Relaxed crystal structures

SrSn4O9 (P321), relaxed in r2SCAN:
{"group": "P321", "cell": {"a": 11.884, "c": 5.308}, "sites": [["Sr", "3e", 0.3156, 0, 0], ["Sn", "1a", 0, 0, 0], ["Sn", "2d", "1/3", "2/3", 0.0817], ["Sn", "3f", 0.8298, 0, 0.5], ["Sn", "6g", 0.165, 0.6689, 0.599], ["O", "3f", 0.5154, 0, 0.5], ["O", "6g", 0.0394, 0.1501, 0.2469], ["O", "6g", 0.1085, 0.7891, 0.7212], ["O", "6g", 0.1963, 0.545, 0.8109], ["O", "6g", 0.2459, 0.5014, 0.2853]]}
